Relaxed surfaces of CrCa7V8O16 (P1)

Miller indices refer to the conventional cell with roughly a = 6.4 Å, b = 8.4 Å, c = 8.4 Å, alpha = 80.6°, beta = 111.2°, gamma = 68.8°. A slab's termination, or an adsorbate's site, needn't be the most stable one. Unless it was free, the lattice is the bulk crystal's, which may come from another functional.

A (01-1) slab (42 Ca, 6 Cr, 96 O and 48 V atoms), relaxed in r2SCAN with the first 64 atoms held:
192
Lattice="12.5456 0 0 -0.1881 12.9453 0 0 0 26.3245" pbc="T T F"
Ca 1.496 1.583 12.006
V 4.618 1.576 12.032
Ca 7.769 1.583 12.006
V 10.89 1.576 12.032
O 6.057 3.206 11.969
O 12.33 3.206 11.969
O 5.975 9.688 11.974
O 12.248 9.688 11.974
Ca 1.36 11.309 12.03
V 4.492 11.306 12.015
Ca 7.633 11.309 12.03
V 10.765 11.306 12.015
O 3.015 12.911 12.011
O 5.925 12.92 11.971
O 9.288 12.911 12.011
O 12.198 12.92 11.971
O 3.15 3.209 12.117
O 9.423 3.209 12.117
Ca 1.436 4.846 12.088
V 4.581 4.836 12.053
Ca 7.708 4.846 12.088
V 10.854 4.836 12.053
O 3.1 6.448 12.117
O 9.372 6.448 12.117
Ca 1.383 8.052 12.072
V 4.519 8.075 12.055
Ca 7.656 8.052 12.072
V 10.792 8.075 12.055
O 3.043 9.688 12.114
O 9.316 9.688 12.114
O 5.99 6.461 12.155
O 12.263 6.461 12.155
O 4.518 1.571 14.207
O 10.791 1.571 14.207
O 4.603 4.936 14.198
O 10.876 4.936 14.198
O 4.328 8.13 14.182
O 10.601 8.13 14.182
O 4.327 11.301 14.211
O 10.6 11.301 14.211
O 1.623 1.581 14.335
O 7.896 1.581 14.335
V 3.067 3.194 14.268
Ca 6.193 3.222 14.278
V 9.34 3.194 14.268
Ca 12.466 3.222 14.278
V 3.024 6.441 14.272
Cr 6.104 6.43 14.33
V 9.297 6.441 14.272
Cr 12.377 6.43 14.33
V 2.899 9.69 14.28
Ca 6.041 9.653 14.274
V 9.171 9.69 14.28
Ca 12.314 9.653 14.274
O 1.433 11.306 14.347
O 7.706 11.306 14.347
V 2.875 12.914 14.299
Ca 6.015 12.912 14.276
V 9.147 12.914 14.299
Ca 12.288 12.912 14.276
O 1.641 4.778 14.354
O 7.914 4.778 14.354
O 1.361 7.895 14.355
O 7.634 7.895 14.355
O 2.905 3.217 7.514
O 9.178 3.217 7.515
Ca 4.619 4.826 7.483
Ca 10.892 4.826 7.483
O 2.877 6.453 7.509
O 9.15 6.454 7.509
Ca 4.595 8.073 7.477
Ca 10.868 8.073 7.477
O 2.837 9.686 7.519
O 9.11 9.686 7.52
Ca 4.655 1.577 7.555
Ca 10.928 1.577 7.555
O -0.003 3.221 7.635
O 6.269 3.221 7.635
O -0.048 9.693 7.618
O 6.224 9.693 7.619
Ca 4.533 11.321 7.57
Ca 10.806 11.32 7.571
O -0.113 12.918 7.621
O 6.16 12.918 7.621
V 1.456 1.611 7.742
V 7.729 1.611 7.742
V 1.441 4.833 7.723
V 7.714 4.833 7.723
O -0.025 6.451 7.679
O 6.248 6.452 7.68
V 1.417 8.071 7.721
V 7.69 8.071 7.721
V 1.338 11.287 7.741
V 7.611 11.287 7.741
O 2.789 12.938 7.846
O 9.063 12.938 7.847
O 1.289 1.685 9.767
O 7.562 1.685 9.766
Ca 3.049 3.185 9.813
V 6.141 3.233 9.813
Ca 9.322 3.185 9.813
V 12.414 3.233 9.813
O 1.311 4.835 9.791
O 4.688 4.843 9.835
O 7.584 4.835 9.791
O 10.961 4.843 9.835
Ca 3.028 6.452 9.81
V 6.127 6.454 9.829
Ca 9.301 6.452 9.81
V 12.4 6.454 9.828
O 1.316 8.06 9.786
O 4.7 8.078 9.825
O 7.588 8.06 9.786
O 10.973 8.078 9.825
V -0.126 9.683 9.795
Ca 3.02 9.714 9.82
V 6.147 9.683 9.795
Ca 9.292 9.714 9.82
O 4.728 11.263 9.845
O 11.001 11.262 9.845
O 1.399 11.425 9.78
O 7.671 11.425 9.78
V -0.175 12.929 9.797
V 6.097 12.929 9.797
O 4.651 1.456 9.853
O 10.925 1.456 9.853
Cr 2.946 12.914 9.888
Cr 9.219 12.914 9.888
O -0.051 6.419 16.433
O 6.221 6.419 16.433
O 2.722 12.906 16.428
O 8.994 12.906 16.428
Ca 4.559 1.549 16.531
Ca 10.831 1.549 16.531
V 1.48 1.561 16.513
V 7.752 1.562 16.513
O 2.904 3.195 16.508
O 9.177 3.195 16.508
V 1.438 4.805 16.5
Ca 4.54 4.81 16.498
V 7.711 4.805 16.501
Ca 10.813 4.81 16.499
O 2.85 6.431 16.504
O 9.122 6.431 16.504
V 1.36 8.038 16.512
V 7.633 8.038 16.513
Ca 4.476 8.053 16.478
Ca 10.749 8.053 16.478
O 2.783 9.663 16.498
O 9.056 9.662 16.498
V 1.32 11.298 16.513
Ca 4.4 11.32 16.532
V 7.592 11.298 16.513
Ca 10.673 11.32 16.532
O -0.155 12.902 16.547
O 6.118 12.902 16.546
O -0.005 3.174 16.574
O 6.268 3.174 16.574
O -0.118 9.682 16.569
O 6.154 9.681 16.57
V 6.175 3.194 18.626
V 12.448 3.194 18.627
V 6.136 6.427 18.565
V 12.409 6.427 18.566
V 6.107 9.659 18.62
V 12.38 9.658 18.62
V 6.046 12.9 18.617
V 12.319 12.9 18.618
O 1.496 1.441 18.658
O 7.768 1.442 18.658
O 1.313 4.796 18.689
O 7.587 4.796 18.689
O 1.267 8.069 18.693
O 7.541 8.069 18.694
O 1.34 11.408 18.66
O 7.612 11.408 18.66
O 4.634 1.448 18.807
O 10.906 1.447 18.807
O 4.719 4.785 18.802
O 10.993 4.785 18.802
Ca 2.946 6.434 18.833
Ca 9.218 6.434 18.833
O 4.671 8.073 18.79
O 10.944 8.073 18.791
O 4.464 11.44 18.806
O 10.736 11.44 18.806
Cr 2.823 12.904 18.836
Cr 9.096 12.904 18.836
Ca 2.999 3.12 18.875
Ca 9.272 3.12 18.875
Ca 2.903 9.746 18.87
Ca 9.176 9.746 18.87

A (01-1) slab (42 Ca, 6 Cr, 96 O and 48 V atoms), relaxed in r2SCAN with the first 64 atoms held:
192
Lattice="12.5456 0 0 -0.1881 12.9453 0 0 0 26.3711" pbc="T T F"
O 1.252 1.64 11.969
O 7.525 1.64 11.969
O 1.251 4.812 11.998
O 7.524 4.812 11.998
O 1.254 8.027 11.995
O 7.527 8.027 11.995
O 1.34 11.391 11.986
O 7.612 11.391 11.986
O 4.558 1.405 12.143
O 10.831 1.405 12.143
Ca 2.965 3.163 12.062
V 6.096 3.2 12.068
Ca 9.238 3.163 12.062
V 12.368 3.2 12.068
O 4.63 4.816 12.135
O 10.903 4.816 12.135
Ca 2.94 6.422 12.064
V 6.072 6.424 12.086
Ca 9.212 6.422 12.064
V 12.344 6.424 12.086
O 4.632 8.037 12.123
O 10.905 8.037 12.123
V 6.076 9.65 12.056
V 12.349 9.65 12.056
Ca 2.93 9.677 12.066
Ca 9.202 9.677 12.066
O 4.65 11.234 12.142
O 10.923 11.234 12.142
Cr 2.841 12.886 12.118
V 6.033 12.896 12.06
Cr 9.113 12.886 12.118
V 12.305 12.896 12.06
O 5.99 3.172 14.217
O 12.263 3.172 14.217
O 5.908 9.654 14.221
O 12.181 9.654 14.221
O 5.859 12.886 14.219
O 12.131 12.886 14.219
Ca 1.429 1.549 14.253
V 4.551 1.542 14.279
Ca 7.702 1.549 14.253
V 10.824 1.542 14.279
Ca 1.369 4.812 14.335
V 4.514 4.802 14.3
Ca 7.641 4.812 14.335
V 10.787 4.802 14.3
Ca 1.317 8.018 14.319
V 4.452 8.041 14.302
Ca 7.589 8.018 14.319
V 10.725 8.041 14.302
Ca 1.294 11.275 14.277
V 4.425 11.272 14.262
Ca 7.566 11.275 14.277
V 10.698 11.272 14.262
O 2.948 12.877 14.258
O 9.221 12.877 14.258
O 3.083 3.175 14.364
O 9.356 3.175 14.364
O 3.033 6.414 14.364
O 5.923 6.427 14.402
O 9.306 6.414 14.364
O 12.196 6.427 14.402
O 2.976 9.654 14.361
O 9.249 9.654 14.361
Ca 6.172 3.27 7.47
Ca 12.445 3.27 7.47
O 4.519 4.916 7.533
O 10.792 4.916 7.533
O 4.488 7.931 7.533
O 10.762 7.931 7.533
Ca 6.082 9.587 7.474
Ca 12.355 9.587 7.474
Ca 6.015 12.9 7.509
Ca 12.289 12.9 7.509
O 1.574 1.587 7.643
O 4.431 1.596 7.554
O 7.847 1.588 7.643
O 10.703 1.596 7.553
Cr 6.069 6.427 7.571
Cr 12.341 6.427 7.571
O 1.43 11.27 7.646
O 4.291 11.269 7.561
O 7.703 11.271 7.646
O 10.563 11.27 7.56
V 3 3.188 7.71
V 9.272 3.188 7.71
O 1.374 4.982 7.67
O 7.646 4.982 7.67
V 2.959 6.428 7.721
V 9.232 6.428 7.721
O 1.354 7.899 7.671
O 7.627 7.9 7.67
V 2.88 9.672 7.715
V 9.153 9.673 7.715
V 2.82 12.904 7.826
V 9.092 12.905 7.826
V 1.43 1.594 9.819
V 7.703 1.594 9.819
O -0.037 3.2 9.828
O 2.873 3.223 9.76
O 6.236 3.201 9.828
O 9.146 3.223 9.76
V 1.374 4.841 9.819
Ca 4.578 4.835 9.818
V 7.647 4.842 9.819
Ca 10.851 4.835 9.818
O 2.834 6.432 9.792
O 9.107 6.432 9.792
V 1.347 8.025 9.821
Ca 4.547 8.022 9.814
V 7.62 8.025 9.82
Ca 10.82 8.022 9.814
O 2.798 9.646 9.766
O 9.071 9.646 9.766
O -0.101 9.666 9.837
O 6.172 9.666 9.837
V 1.319 11.288 9.819
V 7.592 11.288 9.818
O -0.158 12.903 9.834
O 6.115 12.903 9.834
Ca 4.604 1.57 9.856
Ca 10.877 1.57 9.856
O -0.056 6.43 9.95
O 6.217 6.43 9.95
Ca 4.48 11.286 9.868
Ca 10.752 11.287 9.868
O 2.723 12.919 9.976
O 8.996 12.919 9.976
O 4.461 1.547 16.504
O 10.734 1.547 16.504
V 3.019 3.164 16.524
Ca 6.11 3.203 16.526
V 9.292 3.164 16.524
Ca 12.383 3.203 16.526
O 4.52 4.895 16.495
O 10.792 4.895 16.495
V 2.967 6.406 16.528
V 9.239 6.406 16.528
O 4.253 8.101 16.485
O 10.526 8.1 16.485
Ca 5.949 9.618 16.52
Ca 12.222 9.618 16.52
V 2.827 9.655 16.542
V 9.099 9.655 16.542
O 4.261 11.259 16.509
O 10.534 11.259 16.509
V 2.822 12.884 16.538
Ca 5.929 12.883 16.532
V 9.095 12.884 16.539
Ca 12.202 12.883 16.532
O 1.563 1.562 16.554
O 7.835 1.561 16.553
O 1.607 4.738 16.557
O 7.88 4.737 16.557
Cr 6.009 6.402 16.565
Cr 12.282 6.403 16.565
O 1.306 7.856 16.563
O 7.578 7.857 16.563
O 1.371 11.27 16.562
O 7.643 11.27 16.562
V 1.426 1.563 18.624
V 7.699 1.563 18.623
V 1.38 4.799 18.573
V 7.653 4.799 18.573
O 6.143 6.402 18.61
O 12.416 6.402 18.61
V 1.318 8.047 18.592
V 7.591 8.047 18.592
V 1.262 11.269 18.627
V 7.535 11.269 18.627
O 2.859 3.179 18.695
O 9.132 3.178 18.695
O 2.789 6.418 18.697
O 9.061 6.418 18.697
O 2.722 9.64 18.709
O 8.995 9.64 18.71
O 2.704 12.887 18.688
O 8.976 12.887 18.688
O -0.04 3.182 18.822
O 6.232 3.181 18.822
Ca 4.47 4.806 18.809
Ca 10.742 4.806 18.809
Ca 4.408 8.02 18.782
Ca 10.68 8.02 18.782
O 6.116 9.648 18.82
O 12.389 9.647 18.82
O 6.074 12.883 18.832
O 12.347 12.884 18.832
Ca 4.52 1.568 18.855
Ca 10.792 1.568 18.855
Ca 4.356 11.264 18.861
Ca 10.628 11.264 18.862
